Relaxed surfaces of Ta5N6 (P63/mcm)

Miller indices refer to the conventional cell with roughly a = 5.2 Å, c = 10.4 Å. A slab's termination, or an adsorbate's site, needn't be the most stable one. Unless it was free, the lattice is the bulk crystal's, which may come from another functional.

A (10-12) slab (48 N and 40 Ta atoms), relaxed in PBEsol:
88
Lattice="5.1675 0 0 0 13.6774 0 0 0 27.7958" pbc="T T F"
N 4.161 5.928 7.494
N 3.59 12.766 7.494
N 4.434 2.06 7.941
Ta 3.478 4.01 7.916
N 3.317 8.898 7.941
Ta 4.274 10.849 7.916
Ta 5.032 0.133 8.324
Ta 2.72 6.972 8.324
N 1.762 4.938 8.421
N 0.822 11.777 8.421
Ta 0.919 2.997 8.94
Ta 1.665 9.836 8.94
N 1.732 0.964 9.083
N 0.852 7.802 9.083
Ta 0.125 5.806 9.213
Ta 2.459 12.645 9.213
N 4.28 3.995 9.739
N 3.472 10.834 9.739
Ta 3.428 2.015 9.946
Ta 4.323 8.854 9.946
N 4.269 0.036 10.142
N 3.482 6.874 10.142
N 1.726 2.948 10.86
N 0.858 9.787 10.86
Ta 0.862 0.956 11.122
Ta 1.722 7.795 11.122
N 0.824 5.86 11.312
N 1.76 12.699 11.312
Ta 0.019 3.955 11.576
Ta 2.565 10.794 11.576
N 4.303 2.004 11.939
N 3.448 8.843 11.939
Ta 3.494 -0.001 12.199
Ta 4.257 6.837 12.199
N 3.466 4.851 12.483
N 4.285 11.69 12.483
Ta 2.588 2.944 12.771
Ta 5.163 9.783 12.771
N 1.764 1.002 13.072
N 0.82 7.841 13.072
Ta 1.748 5.898 13.31
Ta 0.835 12.737 13.31
N 0.886 3.925 13.562
N 1.698 10.763 13.562
N 4.281 0.002 14.234
N 3.47 6.84 14.234
Ta 4.332 4.867 14.485
Ta 3.419 11.706 14.485
N 3.403 2.924 14.724
N 4.348 9.763 14.724
Ta 2.579 0.983 15.025
Ta 0.005 7.821 15.025
N 0.882 5.914 15.313
N 1.701 12.753 15.313
Ta 1.673 3.928 15.597
Ta 0.911 10.766 15.597
N 0.865 1.922 15.857
N 1.719 8.761 15.857
Ta 2.602 6.81 16.22
Ta 5.149 13.649 16.22
N 3.408 4.905 16.484
N 4.343 11.744 16.484
Ta 4.305 2.97 16.674
Ta 3.446 9.809 16.674
N 3.441 0.978 16.936
N 4.31 7.817 16.936
N 0.898 3.891 17.654
N 1.685 10.729 17.654
Ta 1.739 1.912 17.85
Ta 0.845 8.75 17.85
N 1.696 6.77 18.057
N 0.888 13.608 18.057
Ta 2.709 4.959 18.582
Ta 5.042 11.798 18.582
N 3.435 2.963 18.713
N 4.316 9.801 18.713
Ta 4.248 0.929 18.856
Ta 3.503 7.768 18.856
N 4.345 5.827 19.375
N 3.406 12.666 19.375
Ta 0.136 3.793 19.471
Ta 2.448 10.632 19.471
N 0.733 1.867 19.855
Ta 0.894 6.755 19.88
N 1.85 8.705 19.855
Ta 1.69 13.593 19.88
N 1.577 4.838 20.302
N 1.007 11.676 20.302

A (11-20) slab (48 N and 40 Ta atoms), relaxed in PBEsol:
88
Lattice="8.9504 0 0 0 10.3422 0 0 0 26.1402" pbc="T T F"
Ta 3 7.757 7.661
Ta 5.951 7.757 7.661
Ta 0 7.757 7.758
N 1.548 6.433 8.341
N 4.475 6.375 8.295
N 7.402 6.433 8.341
N 1.548 9.08 8.341
N 4.475 9.138 8.295
N 7.402 9.08 8.341
Ta 2.953 5.243 9.347
Ta 5.998 5.243 9.347
Ta 2.953 10.271 9.347
Ta 5.998 10.271 9.347
N 4.475 1.264 9.892
N 4.475 3.907 9.892
N 1.543 1.254 10.043
N 7.407 1.254 10.043
N 1.543 3.917 10.043
N 7.407 3.917 10.043
Ta 1.435 7.757 10.117
Ta 4.475 7.757 10.136
Ta 7.515 7.757 10.117
Ta 0 2.586 10.713
Ta 3.04 2.586 10.82
Ta 5.911 2.586 10.82
N 2.975 6.447 10.949
N 5.975 6.447 10.949
N 2.975 9.066 10.949
N 5.975 9.066 10.949
N 0 6.44 11.035
N 0 9.073 11.035
Ta 1.479 0.031 11.786
Ta 7.471 0.031 11.786
Ta 1.479 5.14 11.786
Ta 7.471 5.14 11.786
N 0 1.301 12.542
N 0 3.87 12.542
N 2.96 1.275 12.6
N 5.991 1.275 12.6
N 2.96 3.897 12.6
N 5.991 3.897 12.6
Ta 3.02 7.757 12.688
Ta 5.93 7.757 12.688
Ta 0 7.757 12.786
Ta 4.475 2.586 13.354
Ta 1.455 2.586 13.452
Ta 7.495 2.586 13.452
N 1.515 6.446 13.54
N 7.435 6.446 13.54
N 1.515 9.068 13.54
N 7.435 9.068 13.54
N 4.475 6.472 13.598
N 4.475 9.041 13.598
Ta 2.996 5.202 14.354
Ta 5.955 5.202 14.354
Ta 2.996 10.311 14.354
Ta 5.955 10.311 14.354
N 4.475 1.269 15.106
N 4.475 3.902 15.106
N 1.5 1.276 15.192
N 7.45 1.276 15.192
N 1.5 3.895 15.192
N 7.45 3.895 15.192
Ta 1.436 7.757 15.32
Ta 7.515 7.757 15.32
Ta 4.475 7.757 15.427
Ta 0 2.586 16.004
Ta 3.04 2.586 16.023
Ta 5.911 2.586 16.023
N 2.932 6.425 16.097
N 6.019 6.425 16.097
N 2.932 9.089 16.097
N 6.019 9.089 16.097
N 0 6.435 16.248
N 0 9.078 16.248
Ta 1.522 0.072 16.793
Ta 7.428 0.072 16.793
Ta 1.522 5.099 16.793
Ta 7.428 5.099 16.793
N 0 1.204 17.845
N 2.927 1.262 17.799
N 6.024 1.262 17.799
N 2.927 3.909 17.799
N 6.024 3.909 17.799
N 0 3.967 17.845
Ta 4.475 2.586 18.382
Ta 1.476 2.586 18.48
Ta 7.475 2.586 18.48

A (0001) slab (12 N and 10 Ta atoms), relaxed in PBEsol:
22
Lattice="5.1675 0 0 -2.5838 4.4752 0 0 0 25.2422" pbc="T T F"
Ta 0 2.983 7.81
N -0.856 1.531 8.717
N 1.686 2.968 8.717
N -0.83 4.451 8.717
Ta 3.493 0.047 10.051
Ta 0.878 1.427 10.051
Ta 3.38 3.002 10.051
N -0.86 1.522 11.369
N 1.695 2.969 11.369
N -0.835 4.459 11.369
Ta 0 2.983 12.583
Ta 2.584 1.492 12.66
N 3.419 0.016 13.874
N 0.888 1.506 13.874
N 3.444 2.953 13.874
Ta -0.797 1.474 15.191
Ta 1.706 3.049 15.191
Ta -0.909 4.428 15.191
N 3.413 0.024 16.525
N 0.898 1.507 16.525
N 3.44 2.944 16.525
Ta 2.584 1.492 17.432

A (11-22) slab (60 N and 50 Ta atoms), relaxed in PBEsol:
110
Lattice="8.9504 0 0 0 11.5614 0 0 0 26.7655" pbc="T T F"
N 0 7.298 7.574
N 1.638 9.972 7.921
N 7.313 9.972 7.921
N 4.475 3.781 8.404
N 1.597 3.895 8.517
N 7.354 3.895 8.517
Ta 0 5.396 8.509
Ta 3.021 5.393 8.538
Ta 5.929 5.393 8.538
Ta 1.458 8.145 8.605
Ta 7.492 8.145 8.605
N 4.475 0.79 8.712
Ta 2.965 2.302 8.882
Ta 5.985 2.302 8.882
N 1.529 0.855 8.969
N 7.421 0.855 8.969
Ta 0 10.898 9.013
Ta 2.981 10.835 9.165
Ta 5.97 10.835 9.165
N 4.475 6.215 9.74
N 1.455 6.207 9.784
N 7.495 6.207 9.784
N 0 8.864 9.95
N 2.956 8.853 10.081
N 5.995 8.853 10.081
Ta 4.475 4.221 10.741
Ta 1.445 4.251 10.695
Ta 7.506 4.251 10.695
N 2.964 2.675 10.841
N 5.986 2.675 10.841
N 0 2.644 10.926
Ta 2.981 6.965 10.998
Ta 5.97 6.965 10.998
Ta 1.466 1.116 11.058
Ta 7.484 1.116 11.058
N 0 11.19 11.215
N 2.962 11.212 11.29
N 5.988 11.212 11.29
Ta 1.448 9.62 11.449
Ta 7.502 9.62 11.449
Ta 4.475 9.688 11.404
N 0 5.022 12.114
N 2.968 5.051 12.051
N 5.983 5.051 12.051
N 4.475 7.73 12.35
N 1.532 7.68 12.41
N 7.418 7.68 12.41
Ta 3.024 3.08 12.994
Ta 5.926 3.08 12.994
Ta 0 3.061 13.064
N 1.511 1.522 13.186
N 4.475 1.498 13.203
N 7.44 1.522 13.186
Ta 2.971 0.006 13.383
Ta 5.98 0.006 13.383
Ta 1.527 5.787 13.383
Ta 7.423 5.787 13.383
N 1.511 10.052 13.58
N 4.475 10.076 13.563
N 7.44 10.052 13.58
Ta 0 8.513 13.701
Ta 3.024 8.494 13.771
Ta 5.926 8.494 13.771
N 4.475 3.845 14.416
N 1.532 3.894 14.355
N 7.418 3.894 14.355
N 2.968 6.524 14.714
N 5.983 6.524 14.714
N 0 6.553 14.651
Ta 1.448 1.955 15.317
Ta 7.502 1.955 15.317
Ta 4.475 1.887 15.361
N 2.962 0.362 15.476
N 5.988 0.362 15.476
N 0 0.384 15.55
Ta 1.466 10.458 15.708
Ta 7.484 10.458 15.708
Ta 2.981 4.609 15.768
Ta 5.97 4.609 15.768
N 0 8.93 15.839
N 2.964 8.899 15.924
N 5.986 8.899 15.924
Ta 4.475 7.353 16.025
Ta 1.445 7.323 16.07
Ta 7.506 7.323 16.07
N 2.956 2.722 16.684
N 5.995 2.722 16.684
N 0 2.71 16.815
N 1.455 5.368 16.982
N 4.475 5.36 17.026
N 7.495 5.368 16.982
Ta 2.981 0.739 17.6
Ta 5.97 0.739 17.6
Ta 0 0.676 17.752
N 1.529 10.719 17.797
N 7.421 10.719 17.797
Ta 2.965 9.272 17.884
Ta 5.985 9.272 17.884
N 4.475 10.784 18.054
Ta 1.458 3.429 18.161
Ta 7.492 3.429 18.161
Ta 3.021 6.181 18.227
Ta 5.929 6.181 18.227
N 1.597 7.68 18.249
N 7.354 7.68 18.249
Ta 0 6.178 18.256
N 4.475 7.794 18.362
N 1.638 1.603 18.845
N 7.313 1.603 18.845
N 0 4.276 19.191

A (11-23) slab (60 N and 50 Ta atoms), relaxed in PBEsol:
110
Lattice="8.9504 0 0 4.4752 12.9246 0 0 0 25.2377" pbc="T T F"
Ta 7.58 12.835 7.832
N 10.635 10.544 7.883
N 7.412 10.88 8.055
N 2.928 4.247 8.245
N 6.001 4.21 8.234
N 8.942 4.23 8.233
N 4.464 10.73 8.256
Ta 4.431 2.833 8.437
Ta 1.459 2.701 8.48
Ta 7.509 2.668 8.492
N 2.888 7.326 8.48
N 8.913 7.264 8.465
N 6.067 7.378 8.471
Ta 7.372 5.668 8.56
Ta 10.493 5.681 8.577
Ta 10.361 8.862 8.739
Ta 4.439 8.702 8.751
Ta 7.503 8.951 8.759
N 1.504 0.523 8.852
N 7.429 0.55 8.871
N 4.507 0.648 8.873
Ta 11.75 11.449 9.147
Ta 5.857 11.334 9.467
N 11.904 9.365 10.121
N 8.956 9.344 10.187
N 5.938 9.358 10.177
Ta 8.964 1.032 10.346
Ta 3.024 1.024 10.442
Ta 5.939 1.01 10.376
Ta 5.949 4.119 10.439
N 1.485 2.599 10.534
N 4.477 2.596 10.534
N 7.469 2.604 10.516
Ta 2.984 4.118 10.453
N 4.47 5.646 10.647
N 7.423 5.722 10.567
N 10.456 5.706 10.586
Ta 3.017 7.258 10.719
Ta 5.916 7.283 10.691
Ta 8.947 7.231 10.777
N 4.454 11.911 10.915
N 10.509 11.864 10.92
N 7.425 11.861 11.026
Ta 10.486 9.863 11.544
Ta 7.469 9.858 11.571
N 4.466 7.736 12.243
N 7.424 7.809 12.198
N 10.454 7.813 12.209
Ta 8.961 12.444 12.425
Ta 11.989 12.385 12.446
N 8.962 1.072 12.532
Ta 5.926 12.396 12.481
N 2.94 1.034 12.602
N 6.013 1.022 12.578
Ta 1.523 2.615 12.635
Ta 7.428 2.562 12.603
N 6.01 4.143 12.635
N 8.939 4.105 12.706
N 2.937 4.155 12.659
Ta 4.465 5.658 12.813
Ta 7.499 5.705 12.756
Ta 10.387 5.716 12.792
N 6.001 10.292 13.039
N 11.922 10.289 13.028
N 8.96 10.365 12.995
Ta 2.94 8.238 13.693
Ta 5.957 8.243 13.667
N 6.001 6.24 14.212
N 2.917 6.237 14.317
N 8.972 6.191 14.323
Ta 7.51 10.818 14.547
Ta 10.409 10.844 14.519
Ta 4.479 10.871 14.461
N 8.955 12.456 14.59
N 1.481 2.573 14.721
N 4.473 2.581 14.703
N 7.466 2.578 14.704
N 6.003 12.38 14.671
N 11.92 12.395 14.652
Ta 3.002 1.058 14.798
Ta 5.967 1.058 14.785
Ta 5.926 4.152 14.796
Ta 8.936 4.144 14.892
Ta 3.012 4.167 14.862
N 7.488 8.744 15.061
N 10.472 8.737 15.116
N 4.47 8.758 15.051
Ta 7.568 6.768 15.771
Ta 10.626 6.653 16.091
N 4.443 4.529 16.365
N 10.472 4.627 16.367
N 7.446 4.654 16.386
Ta 5.923 9.15 16.478
Ta 12.015 9.24 16.499
Ta 8.987 9.4 16.487
Ta 1.441 2.509 16.746
Ta 6.054 12.433 16.678
Ta 11.883 12.42 16.66
Ta 4.52 2.343 16.801
Ta 7.492 2.476 16.757
N 7.359 10.723 16.767
N 4.513 10.838 16.773
N 10.537 10.775 16.758
N 6.022 0.93 16.993
N 8.959 0.947 17.005
N 2.949 0.966 17.004
N 8.961 7.372 16.982
N 6.013 7.221 17.183
Ta 5.846 5.266 17.406
N 2.791 7.557 17.354

A (11-21) slab (60 N and 50 Ta atoms), relaxed in PBEsol with the first 44 atoms held:
110
Lattice="8.9504 0 0 4.4752 10.6601 0 0 0 28.361" pbc="T T F"
N 2.96 4.575 11.782
N 5.991 4.575 11.782
N 8.95 4.565 11.822
N 4.475 9.804 12.187
N 7.435 9.794 12.226
N 10.466 9.794 12.226
Ta 1.492 3.138 12.325
Ta 7.459 3.138 12.325
N 5.991 7.143 12.424
N 11.91 7.143 12.424
N 8.95 7.133 12.463
N 8.95 1.712 12.828
N 2.96 1.702 12.868
N 5.991 1.702 12.868
Ta 4.475 0.223 13.327
Ta 1.454 0.207 13.391
Ta 7.497 0.207 13.391
Ta 7.459 8.155 13.578
Ta 10.442 8.155 13.578
Ta 3.021 5.443 13.766
Ta 5.929 5.443 13.766
Ta 8.95 5.427 13.83
N 4.475 3.938 14.329
N 7.435 3.948 14.289
N 10.466 3.948 14.289
N 5.991 9.167 14.733
N 8.95 9.177 14.693
N 11.91 9.167 14.733
Ta 2.983 2.512 14.832
Ta 5.967 2.512 14.832
N 7.435 6.517 14.931
N 10.466 6.517 14.931
N 4.475 6.507 14.97
N 4.475 1.085 15.335
N 1.515 1.076 15.375
N 7.435 1.076 15.375
Ta 4.475 10.257 15.834
Ta 7.497 10.241 15.898
Ta 10.404 10.241 15.898
Ta 5.967 7.529 16.085
Ta 11.934 7.529 16.085
Ta 4.475 4.801 16.337
Ta 7.497 4.817 16.273
Ta 10.404 4.817 16.273
N 8.95 8.498 7.57
Ta 7.517 9.258 8.734
Ta 10.384 9.258 8.734
Ta 3.03 6.695 8.947
Ta 5.92 6.695 8.947
Ta 8.95 6.699 8.869
N 4.475 5.088 9.098
N 7.369 5.229 9.225
N 10.531 5.229 9.225
N 6.026 10.441 9.715
N 8.95 10.367 9.687
N 11.875 10.441 9.715
Ta 2.959 3.811 9.928
Ta 5.991 3.811 9.928
N 4.475 7.755 9.959
N 7.51 7.754 10.02
N 10.391 7.754 10.02
N 4.475 2.35 10.181
N 1.557 2.351 10.369
N 7.393 2.351 10.369
Ta 8.95 0.895 10.713
Ta 3.027 0.842 10.836
Ta 5.923 0.842 10.836
Ta 5.929 8.793 11.042
Ta 11.972 8.793 11.042
Ta 7.505 6.071 11.276
Ta 10.396 6.071 11.276
Ta 4.475 6.03 11.355
N 2.984 3.323 16.772
N 5.967 3.323 16.772
N 8.95 3.332 16.815
N 4.475 8.55 17.181
N 7.422 8.532 17.248
N 10.479 8.532 17.248
Ta 1.473 1.944 17.329
Ta 7.478 1.944 17.329
N 2.947 5.893 17.453
N 6.003 5.893 17.453
N 8.95 5.822 17.568
N 8.95 0.485 17.784
N 2.964 0.447 17.877
N 5.986 0.447 17.877
Ta 8.95 9.602 18.335
Ta 5.914 9.628 18.362
Ta 11.986 9.628 18.362
Ta 2.987 4.108 18.754
Ta 5.964 4.108 18.754
Ta 7.41 6.82 18.802
Ta 10.491 6.82 18.802
Ta 8.95 4.071 18.911
N 1.515 2.619 19.321
N 7.436 2.619 19.321
N 4.475 2.783 19.539
Ta 2.97 1.277 19.69
Ta 5.98 1.277 19.69
N 7.342 5.17 19.807
N 10.559 5.17 19.807
N 8.95 7.878 19.8
N 5.977 7.964 19.807
N 11.924 7.964 19.807
N 6.068 10.516 20.408
N 11.833 10.516 20.408
N 8.95 10.553 20.439
Ta 7.472 9.036 20.748
Ta 10.429 9.036 20.748
Ta 4.475 9.132 20.669

A (20-23) slab (72 N and 60 Ta atoms), relaxed in PBEsol with the first 55 atoms held:
132
Lattice="5.1675 0 0 2.5838 24.6596 0 0 0 27.8088" pbc="T T F"
N 4.293 13.246 11.64
Ta 0.839 2.425 11.747
N 1.75 16.292 11.81
Ta 5.168 5.426 11.871
N 6.042 19.234 11.913
Ta 4.262 8.407 12.028
N 3.459 22.241 12.142
N 1.75 0.523 12.245
Ta 5.168 11.388 12.184
Ta 6.007 14.39 12.308
N 4.293 3.569 12.415
N 3.459 6.472 12.578
N 6.002 9.518 12.748
Ta 4.328 20.31 12.685
Ta 5.168 23.312 12.81
N 1.709 12.46 12.851
Ta 3.489 1.633 12.966
Ta 2.584 4.614 13.122
N 4.293 15.467 13.081
Ta 1.744 7.616 13.247
N 3.418 18.409 13.184
N 6.042 21.454 13.354
N 6.876 24.358 13.516
Ta 3.423 13.536 13.623
N 1.75 2.744 13.687
Ta 2.584 16.538 13.748
N 0.875 5.686 13.79
Ta 6.846 19.519 13.904
N 3.459 8.693 14.019
N 4.334 11.635 14.122
Ta 2.584 22.5 14.061
Ta 0.839 0.842 14.185
N 1.709 14.68 14.292
N 6.042 17.584 14.455
Ta 4.328 6.762 14.562
N 3.418 20.629 14.625
Ta 5.168 9.764 14.686
N 4.293 23.571 14.728
Ta 6.073 12.745 14.843
N 4.293 1.919 14.958
Ta 5.168 15.726 14.999
N 3.418 4.861 15.061
Ta 4.328 18.727 15.124
N 0.875 7.906 15.231
N 1.709 10.81 15.393
Ta 6.007 24.648 15.5
Ta 2.584 2.99 15.625
N 4.334 13.855 15.563
N 3.459 16.797 15.667
Ta 1.679 5.971 15.781
Ta 2.584 8.952 15.938
N 6.042 19.804 15.896
N 6.917 22.746 15.999
Ta 3.423 11.953 16.062
N 1.709 1.132 16.169
N 4.103 6.874 7.529
Ta 3.455 4.987 8.181
Ta 2.512 7.754 8.352
N 3.558 0.043 8.456
N 4.391 3.052 8.473
N 1.692 5.936 8.595
N 6.019 8.888 8.826
Ta 5.006 1.2 9.123
Ta 6.842 22.863 9.111
Ta 0.874 4.127 9.325
Ta 5.151 6.972 9.27
N 6.774 17.927 9.415
N 5.905 20.936 9.398
N 3.385 23.861 9.491
Ta 4.54 10.097 9.648
N 1.703 2.13 9.742
N 4.253 5.19 10.027
N 3.457 8.134 10.044
Ta 6.067 16.065 10.019
Ta 5.316 19.074 10.079
Ta 2.432 0.167 10.173
N 6.078 11.236 10.203
Ta 4.243 21.998 10.238
N 1.835 14.166 10.266
N 4.351 17.081 10.411
Ta 3.396 3.287 10.461
N 3.439 20.013 10.679
Ta 1.771 9.249 10.799
N 4.245 1.353 10.932
Ta 2.461 12.315 10.897
N 6.026 23.099 10.933
Ta 3.517 15.192 11.148
Ta 2.741 18.062 11.114
N 1.701 4.352 11.234
N 0.827 7.31 11.3
Ta 6.909 21.178 11.39
N 3.445 10.357 11.471
N 0.894 4.016 16.376
Ta 6.907 17.859 16.417
N 3.414 7.084 16.505
N 4.296 10.038 16.574
Ta 2.724 20.962 16.69
Ta 3.518 23.829 16.654
N 1.666 13.033 16.87
N 6.025 15.942 16.88
Ta 5.143 1.996 17.042
Ta 4.327 5.173 16.997
N 3.435 19.019 17.129
Ta 6.001 11.097 17.35
N 4.343 21.946 17.388
N 4.383 0.188 17.527
N 3.465 3.219 17.558
Ta 5.018 14.208 17.63
Ta 4.241 17.041 17.573
Ta 5.308 19.958 17.735
N 0.922 6.276 17.775
N 1.696 9.187 17.82
Ta 6.059 22.941 17.781
N 4.299 12.26 18.059
N 3.388 15.186 18.32
Ta 1.759 4.317 18.357
N 5.905 18.1 18.413
N 6.766 21.094 18.41
Ta 2.709 7.459 18.546
Ta 3.486 10.292 18.481
Ta 2.437 13.223 18.675
Ta 6.842 16.186 18.701
N 0.737 2.514 18.781
N 3.436 5.521 18.997
N 4.31 8.499 19.29
N 6.132 14.345 19.346
Ta 4.445 3.671 19.436
N 1.844 11.357 19.353
Ta 5.269 6.566 19.529
Ta 6.05 9.472 19.641
N 0.684 4.782 20.194
N 1.606 7.65 20.242
